Relaxed structures: P21/m PbTi3O7(001) on I41/amd HfSiO4(100)

3 cells of PbTi3O7(001) on 2 of HfSiO4(100), with [100] along [010]; the film is strained by +4.4% and −0.4% in the plane and −1.7% along its normal. The learned potential PET-MAD placed the film on the substrate, for up to three pairs of terminations. DFT then relaxed up to 6 Å on each side of the interface, with the rest of the substrate held and the rest of the film rigid, and the same atoms of each slab alone.

The strained slab of P21/m PbTi3O7(001) alone (84 O, 12 Pb and 36 Ti atoms), relaxed in r2SCAN+rVV10:
132
Lattice="0 6.557 0 -11.925 0 0 0 0 33.6" pbc="T T F"
O -9.761 2.125 6.892
O -5.784 2.127 6.89
O -1.809 2.125 6.893
Pb -11.758 0.747 7.154
Pb -7.783 0.751 7.154
Pb -3.807 0.752 7.152
Ti -9.763 3.501 8.092
Ti -5.788 3.503 8.092
Ti -1.812 3.502 8.093
O -9.755 5.326 8.061
O -5.78 5.327 8.062
O -1.804 5.327 8.062
O -11.747 3.303 8.303
O -7.772 3.301 8.302
O -3.797 3.303 8.303
O -11.756 0.833 9.464
O -7.781 0.833 9.464
O -3.805 0.834 9.463
O -9.764 2.784 9.866
O -5.79 2.783 9.866
O -1.814 2.784 9.867
Ti -11.736 2.592 10.101
Ti -7.761 2.591 10.101
Ti -3.787 2.592 10.101
Pb -9.749 6.09 10.271
Pb -5.774 6.091 10.272
Pb -1.8 6.091 10.272
O -11.758 4.481 10.805
O -7.782 4.481 10.805
O -3.808 4.481 10.805
O -11.749 2.266 12.003
O -7.774 2.266 12.003
O -3.799 2.266 12.003
Ti -11.751 4.237 12.612
Ti -7.776 4.237 12.612
Ti -3.801 4.237 12.612
O -11.753 6.146 12.896
O -7.778 6.146 12.896
O -3.803 6.146 12.896
O -9.766 4.155 12.964
O -5.791 4.155 12.964
O -1.816 4.155 12.964
Ti -11.753 1.222 13.594
Ti -7.778 1.222 13.594
Ti -3.803 1.222 13.594
O -9.765 1.459 13.989
O -5.79 1.459 13.989
O -1.815 1.459 13.989
O -11.753 3.305 14.456
O -7.778 3.305 14.456
O -3.803 3.305 14.456
Ti -9.765 3.541 14.851
Ti -5.79 3.541 14.851
Ti -1.815 3.541 14.851
O -11.753 0.609 15.482
O -7.778 0.609 15.482
O -3.803 0.609 15.482
O -9.766 5.174 15.549
O -5.791 5.174 15.549
O -1.816 5.174 15.549
Ti -9.764 0.525 15.833
Ti -5.789 0.525 15.833
Ti -1.814 0.525 15.833
O -9.766 2.476 16.447
O -5.791 2.476 16.447
O -1.816 2.476 16.447
O -9.765 0.234 17.63
O -5.79 0.234 17.63
O -1.815 0.234 17.63
Pb -11.753 5.072 17.853
Pb -7.778 5.072 17.853
Pb -3.803 5.072 17.853
Ti -9.764 2.097 18.415
Ti -5.789 2.097 18.415
Ti -1.814 2.097 18.415
O -11.753 1.923 18.657
O -7.778 1.923 18.657
O -3.803 1.923 18.657
O -9.765 3.898 18.846
O -5.79 3.898 18.846
O -1.815 3.898 18.846
O -11.753 5.903 20.027
O -7.778 5.903 20.027
O -3.803 5.903 20.027
O -9.765 1.321 20.216
O -5.79 1.321 20.216
O -1.815 1.321 20.216
Ti -11.752 1.148 20.459
Ti -7.777 1.148 20.459
Ti -3.802 1.148 20.459
Pb -9.765 4.729 21.021
Pb -5.79 4.729 21.021
Pb -1.815 4.729 21.021
O -11.753 3.01 21.243
O -7.778 3.01 21.243
O -3.803 3.01 21.243
O -11.727 0.82 22.418
O -7.752 0.82 22.418
O -3.777 0.82 22.418
Ti -11.821 2.756 23.067
Ti -7.846 2.756 23.067
Ti -3.871 2.756 23.067
O -11.696 4.67 23.224
O -7.721 4.67 23.224
O -3.746 4.67 23.224
O -9.71 2.726 23.477
O -5.735 2.726 23.477
O -1.76 2.726 23.477
Ti -11.7 6.271 23.929
Ti -7.725 6.271 23.929
Ti -3.75 6.271 23.929
O -9.718 6.378 24.264
O -5.743 6.378 24.264
O -1.768 6.378 24.264
O -11.707 1.911 24.911
O -7.732 1.911 24.911
O -3.757 1.911 24.911
Ti -9.734 2.223 25.438
Ti -5.759 2.223 25.438
Ti -1.784 2.223 25.438
O -11.712 5.71 25.789
O -7.737 5.71 25.789
O -3.762 5.71 25.789
Ti -9.7 5.734 26.015
Ti -5.725 5.734 26.015
Ti -1.75 5.734 26.015
O -9.729 3.791 26.236
O -5.754 3.791 26.236
O -1.779 3.791 26.236
O -9.725 0.835 26.723
O -5.75 0.835 26.723
O -1.775 0.835 26.723

The interface (24 Hf, 180 O, 12 Pb, 24 Si and 36 Ti atoms), relaxed in r2SCAN+rVV10:
276
Lattice="0 6.557 0 -11.925 0 0 0 0 53.76" pbc="T T F"
O -6.214 0.001 6.778
O -0.252 0.001 6.778
O -7.203 3.277 6.778
O -1.241 3.277 6.778
O -8.563 1.182 7.831
O -2.6 1.182 7.831
O -10.816 2.094 7.829
O -4.853 2.094 7.829
Si -5.999 3.277 7.834
Si -0.037 3.277 7.834
O -10.817 4.462 7.828
O -4.854 4.462 7.828
O -8.564 5.371 7.829
O -2.601 5.371 7.829
Si -7.418 6.555 7.835
Si -1.455 6.555 7.835
Hf -8.875 3.277 8.011
Hf -2.912 3.277 8.011
Hf -10.506 6.556 8.011
Hf -4.543 6.556 8.011
O -6.978 3.279 9.184
O -1.015 3.279 9.184
O -6.438 6.555 9.183
O -0.475 6.555 9.183
O -9.338 3.279 10.03
O -3.375 3.279 10.03
O -10.043 6.555 10.031
O -4.08 6.555 10.031
Hf -5.984 0 11.234
Hf -0.022 0 11.234
O -7.882 1.214 11.246
O -1.919 1.214 11.246
O -11.498 2.063 11.247
O -5.535 2.063 11.247
Si -10.425 3.277 11.243
Hf -7.432 3.279 11.234
Si -4.463 3.277 11.243
Hf -1.469 3.279 11.234
O -11.497 4.492 11.247
O -5.534 4.492 11.247
O -7.881 5.342 11.246
O -1.919 5.342 11.246
Si -8.953 6.556 11.243
Si -2.991 6.556 11.243
O -10.021 0 12.458
O -4.058 0 12.458
O -9.358 3.279 12.458
O -3.395 3.279 12.458
O -6.376 0 13.31
O -0.414 0 13.31
O -7.039 3.279 13.31
O -1.077 3.279 13.31
Hf -10.434 0 14.523
Si -7.453 0 14.523
Hf -4.472 0 14.523
Si -1.491 0 14.523
O -8.53 1.213 14.523
O -2.567 1.213 14.523
O -10.848 2.065 14.523
O -4.886 2.065 14.523
Hf -8.944 3.279 14.523
Si -5.963 3.279 14.523
Hf -2.981 3.279 14.523
Si 0 3.279 14.523
O -10.848 4.492 14.523
O -4.886 4.492 14.523
O -8.53 5.344 14.523
O -2.567 5.344 14.523
O -6.376 0 15.736
O -0.414 0 15.736
O -7.039 3.279 15.737
O -1.077 3.279 15.737
O -10.021 0 16.588
O -4.058 0 16.588
O -9.358 3.279 16.588
O -3.395 3.279 16.588
Si -8.944 0 17.802
Hf -5.963 0 17.802
Si -2.981 0 17.802
Hf 0 0 17.802
O -7.867 1.213 17.802
O -1.904 1.213 17.802
O -11.511 2.065 17.802
O -5.549 2.065 17.802
Si -10.434 3.279 17.802
Hf -7.453 3.279 17.802
Si -4.472 3.279 17.802
Hf -1.491 3.279 17.802
O -11.511 4.492 17.802
O -5.549 4.492 17.802
O -7.867 5.344 17.802
O -1.904 5.344 17.802
O -10.021 0 19.015
O -4.058 0 19.015
O -9.358 3.279 19.015
O -3.395 3.279 19.015
O -6.376 0 19.867
O -0.414 0 19.867
O -7.039 3.279 19.867
O -1.077 3.279 19.867
O -8.504 1.221 21.07
O -2.559 1.216 21.09
O -10.858 2.065 21.085
O -4.898 2.064 21.095
Hf -8.957 3.278 21.078
Si -5.971 3.277 21.084
Hf -3.008 3.28 21.085
Si -0.004 3.278 21.069
O -10.854 4.487 21.082
O -4.9 4.489 21.08
O -8.507 5.337 21.07
O -2.558 5.34 21.073
Hf -10.415 6.555 21.074
Si -7.436 6.556 21.094
Hf -4.46 6.553 21.108
Si -1.487 6.556 21.079
O -7.051 3.289 22.309
O -1.111 3.282 22.268
O -6.357 6.549 22.317
O -0.393 6.54 22.282
O -9.947 0.005 23.076
O -9.375 3.27 23.158
O -3.438 3.327 23.174
O -4.016 6.511 23.156
Hf -7.485 3.257 24.319
Hf -1.517 3.275 24.269
Hf -11.885 6.548 24.303
Hf -5.907 0.007 24.395
O -1.902 1.208 24.378
O -11.549 2.077 24.395
O -5.551 2.093 24.392
Si -10.435 3.275 24.411
O -11.583 4.438 24.358
O -7.835 5.348 24.448
Si -8.978 6.527 24.417
Si -3.019 0.005 24.495
O -7.877 1.196 24.456
Si -4.425 3.285 24.501
O -1.862 5.386 24.513
O -5.596 4.436 24.567
O -10.198 6.434 25.434
O -4.233 0 25.545
O -9.357 3.337 25.605
O -3.209 3.318 25.585
O -6.522 1.605 27.085
O -2.413 1.39 27.151
O -10.597 1.527 27.248
O -6.509 5.21 27.616
Ti -10.197 3.25 27.66
Ti -2.497 3.174 27.686
O -2.516 5.136 27.725
O -10.563 5.122 27.805
Ti -6.387 3.235 27.921
O -0.635 3.225 27.933
O -4.525 3.232 28.063
O -8.408 3.267 28.09
Ti -10.52 0.184 28.517
Ti -6.505 0.209 28.472
Ti -2.546 0.155 28.475
O -8.466 0.525 28.974
O -4.518 0.515 28.972
O -0.523 0.504 29.007
O -2.517 2.545 29.52
O -10.424 2.637 29.532
O -6.463 2.533 29.609
Ti -0.501 2.722 29.828
Ti -4.414 2.668 29.947
Ti -8.524 2.681 29.968
O -6.474 6.228 30.37
O -0.529 4.322 30.544
O -10.431 6.271 30.452
O -2.532 6.258 30.462
O -8.441 4.295 30.647
O -4.479 4.29 30.626
Ti -8.561 6.206 30.815
Ti -4.568 6.199 30.817
Ti -0.648 6.244 30.825
O -0.542 1.626 31.423
O -8.467 1.592 31.467
O -4.51 1.587 31.461
O -8.505 5.952 32.635
O -4.53 5.952 32.635
O -0.555 5.952 32.635
Pb -10.493 4.233 32.858
Pb -6.518 4.233 32.858
Pb -2.543 4.233 32.858
Ti -8.504 1.257 33.42
Ti -4.529 1.257 33.42
Ti -0.554 1.257 33.42
O -10.493 1.083 33.661
O -6.518 1.083 33.661
O -2.543 1.083 33.661
O -8.505 3.059 33.851
O -4.53 3.059 33.851
O -0.555 3.059 33.851
O -10.493 5.064 35.032
O -6.518 5.064 35.032
O -2.543 5.064 35.032
O -8.505 0.481 35.221
O -4.53 0.481 35.221
O -0.555 0.481 35.221
Ti -10.492 0.309 35.463
Ti -6.517 0.309 35.463
Ti -2.542 0.309 35.463
Pb -8.505 3.89 36.025
Pb -4.53 3.89 36.025
Pb -0.555 3.89 36.025
O -10.493 2.17 36.247
O -6.518 2.17 36.247
O -2.543 2.17 36.247
O -10.493 6.486 37.431
O -6.518 6.486 37.431
O -2.543 6.486 37.431
Ti -10.492 1.879 38.045
Ti -6.516 1.879 38.045
Ti -2.542 1.879 38.045
O -10.493 3.788 38.329
O -6.518 3.788 38.329
O -2.543 3.788 38.329
O -8.506 1.796 38.397
O -4.531 1.796 38.397
O -0.556 1.796 38.397
Ti -10.493 5.421 39.026
Ti -6.518 5.421 39.026
Ti -2.543 5.421 39.026
O -8.505 5.658 39.422
O -4.53 5.658 39.422
O -0.555 5.658 39.422
O -10.493 0.947 39.889
O -6.518 0.947 39.889
O -2.543 0.947 39.889
Ti -8.505 1.182 40.284
Ti -4.53 1.182 40.284
Ti -0.555 1.182 40.284
O -10.493 4.807 40.914
O -6.518 4.807 40.914
O -2.543 4.807 40.914
O -8.506 2.816 40.981
O -4.531 2.816 40.981
O -0.556 2.816 40.981
Ti -8.504 4.724 41.266
Ti -4.529 4.724 41.266
Ti -0.554 4.724 41.266
O -8.509 0.14 41.87
O -4.534 0.14 41.87
O -0.559 0.14 41.87
O -8.508 4.484 43.065
O -4.533 4.484 43.065
O -0.558 4.484 43.065
Pb -10.494 2.863 43.607
Pb -6.519 2.863 43.607
Pb -2.544 2.863 43.607
Ti -8.498 6.379 43.773
Ti -4.523 6.379 43.773
Ti -0.548 6.379 43.773
O -10.495 6.192 44.005
O -6.52 6.192 44.005
O -2.545 6.192 44.005
O -8.507 1.577 44.414
O -4.532 1.577 44.414
O -0.556 1.577 44.414
O -8.508 5.647 45.559
O -4.533 5.647 45.559
O -0.558 5.647 45.559
O -10.498 3.637 45.815
O -6.523 3.637 45.815
O -2.548 3.637 45.815
Ti -10.489 5.456 45.782
Ti -6.514 5.456 45.782
Ti -2.539 5.456 45.782
Pb -8.492 1.644 46.728
Pb -4.517 1.644 46.728
Pb -0.542 1.644 46.728
O -10.495 0.256 46.996
O -6.52 0.256 46.996
O -2.545 0.256 46.996

The strained slab of P21/m PbTi3O7(001) alone (84 O, 12 Pb and 36 Ti atoms), relaxed in r2SCAN+rVV10:
132
Lattice="0 6.557 0 -11.925 0 0 0 0 33.6" pbc="T T F"
O -10.528 1.554 6.873
O -6.553 1.554 6.873
O -2.578 1.554 6.873
O -10.521 5.169 7.372
O -6.546 5.169 7.371
O -2.571 5.169 7.372
Ti -10.573 3.212 7.569
Ti -6.598 3.212 7.569
Ti -2.623 3.212 7.569
O -8.54 3.247 7.801
O -4.565 3.247 7.801
O -0.59 3.247 7.801
Ti -10.515 0.174 8.164
Ti -6.54 0.174 8.164
Ti -2.565 0.174 8.164
O -8.548 0.499 8.69
O -4.573 0.499 8.69
O -0.598 0.499 8.69
O -10.54 2.586 9.322
O -6.566 2.586 9.322
O -2.591 2.586 9.322
Ti -8.559 2.701 9.666
Ti -4.583 2.701 9.666
Ti -0.609 2.701 9.666
O -10.547 6.242 10.119
O -6.572 6.242 10.119
O -2.597 6.242 10.119
O -8.56 4.298 10.372
O -4.585 4.298 10.372
O -0.61 4.298 10.372
Ti -8.44 6.223 10.535
Ti -4.465 6.223 10.535
Ti -0.49 6.223 10.535
O -8.531 1.586 11.177
O -4.556 1.586 11.177
O -0.581 1.586 11.177
O -8.505 5.949 12.361
O -4.53 5.949 12.361
O -0.555 5.949 12.361
Pb -10.492 4.231 12.584
Pb -6.517 4.231 12.584
Pb -2.542 4.231 12.584
Ti -8.504 1.255 13.145
Ti -4.529 1.255 13.145
Ti -0.554 1.255 13.145
O -10.492 1.081 13.387
O -6.517 1.081 13.387
O -2.542 1.081 13.387
O -8.505 3.056 13.577
O -4.53 3.056 13.577
O -0.555 3.056 13.577
O -10.492 5.061 14.757
O -6.517 5.061 14.757
O -2.542 5.061 14.757
O -8.505 0.479 14.947
O -4.53 0.479 14.947
O -0.555 0.479 14.947
Ti -10.491 0.306 15.189
Ti -6.516 0.306 15.189
Ti -2.541 0.306 15.189
Pb -8.505 3.887 15.751
Pb -4.53 3.887 15.751
Pb -0.555 3.887 15.751
O -10.493 2.168 15.973
O -6.518 2.168 15.973
O -2.543 2.168 15.973
O -10.493 6.484 17.157
O -6.518 6.484 17.157
O -2.543 6.484 17.157
Ti -10.491 1.877 17.77
Ti -6.516 1.877 17.77
Ti -2.541 1.877 17.77
O -8.505 1.794 18.123
O -4.53 1.794 18.123
O -0.555 1.794 18.123
O -10.493 3.786 18.055
O -6.518 3.786 18.055
O -2.543 3.786 18.055
Ti -10.492 5.419 18.752
Ti -6.517 5.419 18.752
Ti -2.542 5.419 18.752
O -8.505 5.655 19.147
O -4.53 5.655 19.147
O -0.555 5.655 19.147
O -10.493 0.944 19.615
O -6.518 0.944 19.615
O -2.543 0.944 19.615
Ti -8.505 1.18 20.01
Ti -4.53 1.18 20.01
Ti -0.555 1.18 20.01
O -10.492 4.805 20.64
O -6.517 4.805 20.64
O -2.542 4.805 20.64
O -8.505 2.814 20.707
O -4.53 2.814 20.707
O -0.555 2.814 20.707
Ti -8.504 4.722 20.992
Ti -4.529 4.722 20.992
Ti -0.554 4.722 20.992
O -8.508 0.137 21.595
O -4.533 0.137 21.595
O -0.558 0.137 21.595
O -8.508 4.482 22.79
O -4.533 4.482 22.79
O -0.558 4.482 22.79
Pb -10.493 2.86 23.332
Pb -6.518 2.86 23.332
Pb -2.543 2.86 23.332
Ti -8.498 6.377 23.499
Ti -4.523 6.377 23.499
Ti -0.548 6.377 23.499
O -10.495 6.19 23.731
O -6.52 6.19 23.731
O -2.545 6.19 23.731
O -8.506 1.574 24.14
O -4.531 1.574 24.14
O -0.556 1.574 24.14
O -8.507 5.644 25.285
O -4.532 5.644 25.285
O -0.557 5.644 25.285
O -10.498 3.634 25.54
O -6.523 3.634 25.54
O -2.548 3.634 25.54
Ti -10.489 5.454 25.507
Ti -6.514 5.454 25.507
Ti -2.539 5.454 25.507
Pb -8.492 1.642 26.454
Pb -4.517 1.642 26.454
Pb -0.542 1.642 26.454
O -10.495 0.253 26.722
O -6.52 0.253 26.722
O -2.545 0.253 26.722
